Relaxed structures from a DFT study of the reaction N-SiH(NMe2)2* + N2H4 → N-SiH(NMe2)(NHNH2)* + HNMe2 (co-reactant's ligand exchange; following N-H* + SiH(NMe2)3 → N-SiH(NMe2)2* + HNMe2; the grafted Si is bonded to one NH of the surface) on β-Si3N4(0001) with 6.0 NH2 and 6.0 NH per nm²

They can include metastable forms and reference structures, such as a clean host or a free molecule. Learned potentials proposed many of the starting structures, and made any amorphous part.

A slab (C2H54N72Si46), relaxed in r2SCAN+rVV10 with the first 60 atoms held:
174
Lattice="13.1581 0 0 -6.5791 11.3953 0 0 0 25" pbc="T T F"
H 10.907 0.976 6
H 6.859 1.361 6
H 1.971 1.461 6
H 4.328 4.775 6
H 0.28 5.159 6
H 8.55 5.26 6
H -2.251 8.573 6
H 6.859 8.958 6
H 1.971 9.058 6
H 4.546 1.866 6.36
H -0.657 2.727 6.36
H 9.268 3.005 6.359
H -2.033 5.664 6.36
H 5.922 6.525 6.36
H 2.69 6.803 6.359
H 4.546 9.463 6.36
H -0.657 10.323 6.36
H -3.89 10.602 6.359
N 8.772 0 7.197
Si 10.487 0.212 7.197
Si 7.731 1.378 7.197
Si 1.52 2.207 7.197
N -0.203 2.392 7.197
N 4.609 2.426 7.197
N 8.752 2.779 7.197
N 2.193 3.798 7.197
Si 3.908 4.011 7.197
Si 1.152 5.177 7.197
Si 8.099 6.006 7.197
N -1.97 6.225 7.197
N 6.376 6.19 7.197
N 2.173 6.577 7.197
N -4.386 7.597 7.197
Si -2.672 7.809 7.197
Si 7.731 8.975 7.197
Si 1.52 9.804 7.197
N -0.203 9.989 7.197
N 4.609 10.023 7.197
N -4.406 10.375 7.197
N 4.386 0 8.649
N 10.985 1.02 8.649
N 1.97 1.372 8.649
N 6.782 1.406 8.649
Si 5.059 1.591 8.649
Si -1.152 2.42 8.649
Si 9.251 3.586 8.649
N -2.193 3.798 8.649
N 4.406 4.818 8.649
N 0.203 5.205 8.649
N 8.549 5.171 8.649
Si -1.52 5.39 8.649
Si 5.427 6.218 8.649
Si 2.672 7.384 8.649
N 4.386 7.597 8.649
N -2.173 8.617 8.649
N 1.97 8.969 8.649
N 6.782 9.003 8.649
Si 5.059 9.188 8.649
Si -1.152 10.017 8.649
Si -3.908 11.183 8.649
Si 10.492 0.201 10.103
Si 7.738 1.389 10.102
Si 1.505 2.208 10.103
N -0.219 2.393 10.096
N 4.615 2.413 10.094
N 8.761 2.791 10.094
N 2.192 3.8 10.132
Si 3.913 3.998 10.101
Si 1.158 5.189 10.103
Si 8.086 6.007 10.102
N -1.962 6.212 10.095
N 6.361 6.19 10.095
N 2.183 6.59 10.095
N -4.386 7.598 10.131
Si -2.664 7.798 10.103
Si 7.738 8.987 10.102
Si 1.505 9.802 10.104
N -0.219 9.988 10.093
N 4.616 10.009 10.096
N -4.4 10.39 10.094
N 2.193 11.393 10.131
N 4.383 0.002 11.643
N 10.99 1.003 11.556
N 1.951 1.377 11.557
N 6.794 1.423 11.554
Si 5.075 1.586 11.554
Si -1.163 2.408 11.558
Si 9.246 3.602 11.556
N 4.413 4.799 11.556
N 0.216 5.227 11.561
N 8.532 5.175 11.555
Si -1.507 5.387 11.559
Si 5.419 6.204 11.556
Si 2.671 7.398 11.555
N -2.165 8.6 11.556
N 1.946 8.966 11.563
N 6.795 9.016 11.556
Si 5.077 9.184 11.556
Si -1.166 10.009 11.553
Si -3.914 11.199 11.556
N -2.193 3.799 11.65
N 4.389 7.596 11.653
N -0.157 2.418 12.94
N 4.568 2.447 12.939
N 8.749 2.73 12.939
N -2.026 6.249 12.942
N 6.422 6.215 12.94
N 2.201 6.509 12.944
N -0.16 10.04 12.93
N 4.56 10.053 12.937
N -4.405 10.323 12.938
Si 10.473 0.232 13.021
Si 7.72 1.367 13.018
Si 1.537 2.206 13.022
Si 3.902 4.016 13.016
Si 1.147 5.156 13.02
Si 8.118 6.007 13.019
Si -2.683 7.83 13.022
Si 7.725 8.96 13.019
Si 1.531 9.818 13.021
N 8.77 0.005 13.166
N 2.197 3.796 13.183
N -4.387 7.596 13.18
H 4.155 1.814 13.624
H 9.503 2.685 13.624
H -0.5 3.083 13.632
H -2.475 5.616 13.605
H 2.997 6.385 13.574
H 6.087 6.897 13.619
H 4.176 9.424 13.637
H -3.648 10.271 13.62
H -0.497 10.725 13.607
H 1.914 7.937 14.258
N 10.901 1.124 14.435
N 6.731 1.287 14.434
N 2.102 1.378 14.429
N 4.337 4.927 14.419
N 0.141 5.099 14.422
N 8.684 5.18 14.426
N -2.237 8.744 14.413
N 2.004 8.942 14.434
N 6.724 8.889 14.427
H -0.59 5.793 14.492
H -1.265 9.01 14.495
H 1.796 0.425 14.566
H 11.878 1.32 14.598
H 6.076 2.038 14.593
H 8.375 4.231 14.575
H 5.315 5.134 14.56
H 6.08 9.652 14.579
H 10.432 0.817 15.276
H 7.241 1.046 15.274
H 2.041 1.913 15.284
H 3.894 4.62 15.274
H 0.627 4.965 15.298
H 8.655 5.721 15.278
H -2.579 8.395 15.299
H 7.225 8.661 15.276
H 4.113 7.832 15.457
H -0.338 7.476 16.047
Si 1.799 9.403 16.068
H 2.072 10.869 16.182
C 4.066 7.844 16.544
N 0.232 9.265 16.768
H -0.426 10.028 16.784
H 4.21 6.814 16.896
N -0.441 8.01 16.909
H 4.915 8.438 16.918
N 2.795 8.364 17.008
H 0.036 7.482 17.633
C 2.702 8.36 18.455
H 2.787 7.338 18.845
H 1.746 8.776 18.774
H 3.504 8.951 18.921

A slab (C2H54N72Si46), relaxed in r2SCAN+rVV10 with the first 60 atoms held:
174
Lattice="13.1581 0 0 -6.5791 11.3953 0 0 0 25" pbc="T T F"
H 10.907 0.976 6
H 6.859 1.361 6
H 1.971 1.461 6
H 4.328 4.775 6
H 0.28 5.159 6
H 8.55 5.26 6
H -2.251 8.573 6
H 6.859 8.958 6
H 1.971 9.058 6
H 4.546 1.866 6.36
H -0.657 2.727 6.36
H 9.268 3.005 6.359
H -2.033 5.664 6.36
H 5.922 6.525 6.36
H 2.69 6.803 6.359
H 4.546 9.463 6.36
H -0.657 10.323 6.36
H -3.89 10.602 6.359
N 8.772 0 7.197
Si 10.487 0.212 7.197
Si 7.731 1.378 7.197
Si 1.52 2.207 7.197
N -0.203 2.392 7.197
N 4.609 2.426 7.197
N 8.752 2.779 7.197
N 2.193 3.798 7.197
Si 3.908 4.011 7.197
Si 1.152 5.177 7.197
Si 8.099 6.006 7.197
N -1.97 6.225 7.197
N 6.376 6.19 7.197
N 2.173 6.577 7.197
N -4.386 7.597 7.197
Si -2.672 7.809 7.197
Si 7.731 8.975 7.197
Si 1.52 9.804 7.197
N -0.203 9.989 7.197
N 4.609 10.023 7.197
N -4.406 10.375 7.197
N 4.386 0 8.649
N 10.985 1.02 8.649
N 1.97 1.372 8.649
N 6.782 1.406 8.649
Si 5.059 1.591 8.649
Si -1.152 2.42 8.649
Si 9.251 3.586 8.649
N -2.193 3.798 8.649
N 4.406 4.818 8.649
N 0.203 5.205 8.649
N 8.549 5.171 8.649
Si -1.52 5.39 8.649
Si 5.427 6.218 8.649
Si 2.672 7.384 8.649
N 4.386 7.597 8.649
N -2.173 8.617 8.649
N 1.97 8.969 8.649
N 6.782 9.003 8.649
Si 5.059 9.188 8.649
Si -1.152 10.017 8.649
Si -3.908 11.183 8.649
Si 10.492 0.201 10.102
Si 7.739 1.39 10.102
Si 1.506 2.208 10.102
N -0.219 2.393 10.095
N 4.617 2.414 10.094
N 8.76 2.792 10.095
N 2.193 3.799 10.131
Si 3.914 3.998 10.101
Si 1.159 5.19 10.102
Si 8.086 6.006 10.103
N -1.962 6.211 10.095
N 6.36 6.191 10.095
N 2.181 6.592 10.096
N -4.387 7.597 10.132
Si -2.666 7.797 10.102
Si 7.738 8.987 10.103
Si 1.506 9.803 10.105
N -0.219 9.986 10.093
N 4.616 10.009 10.096
N -4.4 10.389 10.095
N 2.193 11.393 10.132
N 4.384 0 11.644
N 10.99 1.003 11.555
N 1.952 1.377 11.556
N 6.795 1.419 11.552
Si 5.078 1.585 11.554
Si -1.163 2.408 11.557
Si 9.244 3.6 11.558
N 4.411 4.802 11.556
N 0.216 5.222 11.557
N 8.532 5.176 11.557
Si -1.506 5.385 11.557
Si 5.417 6.207 11.556
Si 2.667 7.402 11.557
N -2.169 8.6 11.556
N 1.946 8.971 11.567
N 6.795 9.016 11.558
Si 5.075 9.185 11.557
Si -1.166 10.007 11.551
Si -3.913 11.2 11.555
N 10.964 3.798 11.65
N 4.386 7.598 11.653
N -0.154 2.423 12.936
N 4.566 2.449 12.934
N 8.746 2.728 12.939
N 6.423 6.222 12.938
N -2.02 6.25 12.937
N 2.187 6.515 12.944
N -0.163 10.027 12.93
N 4.561 10.056 12.937
N -4.404 10.322 12.938
Si 10.474 0.236 13.022
Si 7.715 1.366 13.024
Si 1.539 2.207 13.021
Si 3.902 4.017 13.015
Si 1.144 5.154 13.019
Si 8.118 6.007 13.021
Si -2.682 7.824 13.018
Si 7.723 8.961 13.021
Si 1.529 9.819 13.028
N 8.772 0.003 13.179
N 2.197 3.797 13.184
N -4.387 7.599 13.187
H 4.174 1.817 13.63
H 9.499 2.68 13.625
H -0.498 3.093 13.622
H -2.433 5.618 13.622
H 2.981 6.413 13.579
H 6.082 6.897 13.621
H 4.213 9.421 13.649
H -3.651 10.286 13.625
H -0.504 10.714 13.603
H 1.746 7.957 14.342
N 10.91 1.147 14.42
N 6.725 1.274 14.429
N 2.099 1.375 14.429
N 4.348 4.921 14.421
N 0.142 5.091 14.424
N 8.676 5.177 14.429
N -2.222 8.719 14.429
N 6.722 8.897 14.433
H 5.332 5.123 14.539
H -1.23 8.881 14.545
N 1.954 8.948 14.461
H 1.78 0.427 14.569
H 11.89 1.347 14.557
H 6.096 2.034 14.635
H 8.369 4.224 14.565
H -0.521 5.841 14.559
H 6.087 9.668 14.587
H 7.216 0.925 15.247
H 10.48 0.811 15.271
H 2.042 1.912 15.284
H 3.942 4.572 15.279
H 0.638 4.883 15.279
H 8.614 5.711 15.284
H -2.635 8.367 15.283
H 7.225 8.67 15.28
H 2.55 6.639 15.693
Si 2.247 9.487 16.049
H -0.707 10.711 15.982
H 3.582 10.152 16.187
N 1.191 10.739 16.602
C 2.556 6.805 16.768
N -0.203 10.478 16.834
H -0.329 9.482 16.999
H 3.587 6.643 17.121
N 2.062 8.125 17.099
H 1.926 6.035 17.233
H 1.539 11.359 17.321
C 2.054 8.343 18.534
H 1.646 9.325 18.773
H 1.427 7.591 19.027
H 3.06 8.271 18.976

A slab (C2H54N72Si46), relaxed in r2SCAN+rVV10 with the first 60 atoms held:
174
Lattice="13.1581 0 0 -6.5791 11.3953 0 0 0 25" pbc="T T F"
H 10.907 0.976 6
H 6.859 1.361 6
H 1.971 1.461 6
H 4.328 4.775 6
H 0.28 5.159 6
H 8.55 5.26 6
H -2.251 8.573 6
H 6.859 8.958 6
H 1.971 9.058 6
H 4.546 1.866 6.36
H -0.657 2.727 6.36
H 9.268 3.005 6.359
H -2.033 5.664 6.36
H 5.922 6.525 6.36
H 2.69 6.803 6.359
H 4.546 9.463 6.36
H -0.657 10.323 6.36
H -3.89 10.602 6.359
N 8.772 0 7.197
Si 10.487 0.212 7.197
Si 7.731 1.378 7.197
Si 1.52 2.207 7.197
N -0.203 2.392 7.197
N 4.609 2.426 7.197
N 8.752 2.779 7.197
N 2.193 3.798 7.197
Si 3.908 4.011 7.197
Si 1.152 5.177 7.197
Si 8.099 6.006 7.197
N -1.97 6.225 7.197
N 6.376 6.19 7.197
N 2.173 6.577 7.197
N -4.386 7.597 7.197
Si -2.672 7.809 7.197
Si 7.731 8.975 7.197
Si 1.52 9.804 7.197
N -0.203 9.989 7.197
N 4.609 10.023 7.197
N -4.406 10.375 7.197
N 4.386 0 8.649
N 10.985 1.02 8.649
N 1.97 1.372 8.649
N 6.782 1.406 8.649
Si 5.059 1.591 8.649
Si -1.152 2.42 8.649
Si 9.251 3.586 8.649
N -2.193 3.798 8.649
N 4.406 4.818 8.649
N 0.203 5.205 8.649
N 8.549 5.171 8.649
Si -1.52 5.39 8.649
Si 5.427 6.218 8.649
Si 2.672 7.384 8.649
N 4.386 7.597 8.649
N -2.173 8.617 8.649
N 1.97 8.969 8.649
N 6.782 9.003 8.649
Si 5.059 9.188 8.649
Si -1.152 10.017 8.649
Si -3.908 11.183 8.649
Si 10.491 0.201 10.102
Si 7.738 1.389 10.103
Si 1.506 2.208 10.102
N -0.219 2.393 10.095
N 4.617 2.414 10.096
N 8.76 2.791 10.095
N 2.192 3.8 10.131
Si 3.913 3.998 10.101
Si 1.158 5.19 10.102
Si 8.087 6.006 10.102
N -1.961 6.212 10.096
N 6.361 6.189 10.094
N 2.182 6.591 10.096
N -4.385 7.597 10.129
Si -2.665 7.798 10.101
Si 7.739 8.986 10.101
Si 1.505 9.802 10.105
N -0.219 9.989 10.094
N 4.615 10.009 10.096
N -4.4 10.389 10.094
N 2.192 11.393 10.131
N 4.383 0.002 11.647
N 10.986 1.007 11.554
N 1.953 1.378 11.556
N 6.796 1.42 11.557
Si 5.077 1.587 11.557
Si -1.163 2.409 11.557
Si 9.247 3.599 11.557
N 4.411 4.801 11.556
N 0.216 5.222 11.558
N 8.534 5.174 11.554
Si -1.506 5.388 11.559
Si 5.418 6.205 11.554
Si 2.669 7.4 11.558
N -2.169 8.602 11.554
N 1.947 8.969 11.564
N 6.794 9.01 11.553
Si 5.076 9.185 11.556
Si -1.165 10.009 11.553
Si -3.914 11.2 11.556
N -2.192 3.8 11.652
N 4.388 7.596 11.655
N -0.155 2.418 12.937
N 4.571 2.453 12.943
N 8.749 2.728 12.94
N 6.424 6.209 12.936
N -2.018 6.256 12.941
N 2.188 6.511 12.944
N -0.16 10.031 12.932
N 4.573 10.062 12.933
N -4.414 10.326 12.937
Si 10.479 0.234 13.021
Si 7.723 1.363 13.023
Si 1.538 2.206 13.021
Si 3.901 4.021 13.017
Si 1.144 5.152 13.019
Si 8.12 6.005 13.017
Si -2.686 7.83 13.017
Si 7.721 8.961 13.017
Si 1.533 9.816 13.025
N 8.776 0.001 13.176
N 2.198 3.795 13.183
N 8.769 7.596 13.177
H 4.16 1.82 13.627
H 9.504 2.683 13.625
H -0.5 3.082 13.629
H -2.445 5.624 13.618
H 2.971 6.416 13.593
H 6.094 6.904 13.605
H -3.659 10.279 13.622
H -0.496 10.716 13.609
H 4.273 9.448 13.684
H 1.804 7.935 14.295
N 10.906 1.136 14.43
N 6.733 1.273 14.433
N 2.101 1.378 14.43
N 4.341 4.934 14.427
N 0.141 5.085 14.423
N 8.682 5.179 14.427
N -2.258 8.75 14.413
N 1.964 8.933 14.441
N 6.724 8.874 14.424
H -0.546 5.817 14.535
H -1.288 9.004 14.528
H 1.786 0.429 14.571
H 11.887 1.321 14.584
H 6.078 2.018 14.614
H 8.376 4.227 14.568
H 5.33 5.102 14.557
H 6.077 9.622 14.632
H 10.456 0.802 15.271
H 7.218 0.98 15.271
H 2.04 1.918 15.282
H 3.916 4.59 15.277
H 0.641 4.917 15.286
H 8.625 5.718 15.281
H -2.667 8.435 15.281
H 7.197 8.571 15.264
H 4.984 7.648 15.549
H 0.033 7.796 15.8
Si 2.405 9.39 16.016
N 4.095 9.244 16.346
H 2.149 10.844 16.251
N 4.663 7.928 16.473
H 3.925 7.28 16.739
C 0.24 7.843 16.867
H 4.529 9.867 17.012
N 1.588 8.321 17.101
H 0.115 6.834 17.281
H -0.52 8.486 17.339
C 1.926 8.323 18.512
H 2.952 8.663 18.657
H 1.844 7.312 18.927
H 1.262 8.974 19.1

A slab (C2H54N72Si46), relaxed in r2SCAN+rVV10 with the first 60 atoms held:
174
Lattice="13.1581 0 0 -6.5791 11.3953 0 0 0 25" pbc="T T F"
H 10.907 0.976 6
H 6.859 1.361 6
H 1.971 1.461 6
H 4.328 4.775 6
H 0.28 5.159 6
H 8.55 5.26 6
H -2.251 8.573 6
H 6.859 8.958 6
H 1.971 9.058 6
H 4.546 1.866 6.36
H -0.657 2.727 6.36
H 9.268 3.005 6.359
H -2.033 5.664 6.36
H 5.922 6.525 6.36
H 2.69 6.803 6.359
H 4.546 9.463 6.36
H -0.657 10.323 6.36
H -3.89 10.602 6.359
N 8.772 0 7.197
Si 10.487 0.212 7.197
Si 7.731 1.378 7.197
Si 1.52 2.207 7.197
N -0.203 2.392 7.197
N 4.609 2.426 7.197
N 8.752 2.779 7.197
N 2.193 3.798 7.197
Si 3.908 4.011 7.197
Si 1.152 5.177 7.197
Si 8.099 6.006 7.197
N -1.97 6.225 7.197
N 6.376 6.19 7.197
N 2.173 6.577 7.197
N -4.386 7.597 7.197
Si -2.672 7.809 7.197
Si 7.731 8.975 7.197
Si 1.52 9.804 7.197
N -0.203 9.989 7.197
N 4.609 10.023 7.197
N -4.406 10.375 7.197
N 4.386 0 8.649
N 10.985 1.02 8.649
N 1.97 1.372 8.649
N 6.782 1.406 8.649
Si 5.059 1.591 8.649
Si -1.152 2.42 8.649
Si 9.251 3.586 8.649
N -2.193 3.798 8.649
N 4.406 4.818 8.649
N 0.203 5.205 8.649
N 8.549 5.171 8.649
Si -1.52 5.39 8.649
Si 5.427 6.218 8.649
Si 2.672 7.384 8.649
N 4.386 7.597 8.649
N -2.173 8.617 8.649
N 1.97 8.969 8.649
N 6.782 9.003 8.649
Si 5.059 9.188 8.649
Si -1.152 10.017 8.649
Si -3.908 11.183 8.649
Si 10.493 0.2 10.104
Si 7.737 1.387 10.103
Si 1.504 2.207 10.103
N -0.221 2.392 10.097
N 4.618 2.412 10.096
N 8.76 2.791 10.095
N 2.193 3.798 10.132
Si 3.914 3.997 10.102
Si 1.16 5.188 10.101
Si 8.086 6.011 10.099
N -1.962 6.212 10.095
N 6.361 6.19 10.094
N 2.182 6.59 10.094
N -4.386 7.6 10.13
Si -2.665 7.799 10.103
Si 7.738 8.989 10.103
Si 1.505 9.803 10.103
N -0.219 9.989 10.094
N 4.619 10.01 10.096
N -4.4 10.391 10.095
N 2.193 11.394 10.132
Si 9.245 3.608 11.548
N 4.383 0.002 11.646
N 10.987 1.001 11.561
N 1.948 1.376 11.558
N 6.797 1.418 11.558
Si 5.078 1.586 11.557
Si -1.166 2.406 11.56
N 4.413 4.798 11.556
N 0.217 5.219 11.557
N 8.539 5.184 11.553
Si -1.503 5.387 11.556
Si 5.418 6.204 11.555
Si 2.671 7.401 11.553
N 4.389 7.596 11.648
N -2.169 8.601 11.557
N 1.95 8.972 11.559
N 6.797 9.014 11.558
Si 5.077 9.183 11.556
Si -1.165 10.008 11.554
Si -3.914 11.199 11.557
N -2.194 3.8 11.654
N -0.157 2.433 12.943
N 4.569 2.45 12.94
N 8.726 2.739 12.925
N 6.424 6.216 12.936
N -2.014 6.255 12.937
N 2.195 6.508 12.934
N -0.158 10.029 12.928
N 4.562 10.051 12.933
N -4.408 10.323 12.939
Si 10.471 0.222 13.029
Si 7.715 1.364 13.031
Si 1.539 2.207 13.022
Si 3.902 4.02 13.018
Si 1.148 5.157 13.017
Si 8.119 6.012 13.016
Si -2.677 7.829 13.025
Si 7.722 8.96 13.025
Si 1.535 9.811 13.025
N 8.768 0.007 13.187
N 2.197 3.795 13.183
N -4.382 7.598 13.188
H 4.158 1.817 13.625
H -0.476 3.138 13.608
H -2.393 5.621 13.638
H 2.973 6.422 13.59
H 6.085 6.896 13.617
H 4.205 9.42 13.648
H -3.657 10.291 13.628
H -0.52 10.672 13.629
H 9.369 2.891 13.691
H 1.802 7.933 14.263
N 2.096 1.376 14.43
N 4.338 4.929 14.422
N 0.149 5.102 14.429
N 8.651 5.172 14.44
N -2.231 8.724 14.433
N 1.998 8.922 14.42
N 6.72 8.883 14.431
N 11.005 0.941 14.507
N 6.757 1.317 14.452
H 11.933 1.344 14.482
H 1.774 0.429 14.57
H 6.056 2.012 14.647
H 8.187 4.297 14.645
H 5.316 5.136 14.563
H -0.477 5.885 14.564
H -1.251 8.908 14.592
H 6.069 9.635 14.607
H 10.373 1.55 15.005
H 7.112 0.849 15.271
H 2.035 1.914 15.283
H 3.894 4.625 15.277
H 0.675 4.928 15.276
H 8.657 5.761 15.262
H -2.686 8.426 15.285
H 7.195 8.607 15.278
H 3.779 10.779 15.796
Si 1.834 9.359 16.072
H 3.345 7.063 16.175
H 0.597 10.151 16.361
N 3.25 10.237 16.476
H 2.245 5.924 16.969
C 2.673 6.937 17.027
N 1.63 7.938 17.009
H 9.685 0.383 17.774
N 3.266 10.776 17.801
H 3.277 6.985 17.945
H 0.199 6.879 18.13
C 0.725 7.843 18.131
H -0.022 8.636 18.08
H 4.187 10.631 18.2
H 1.25 7.935 19.093
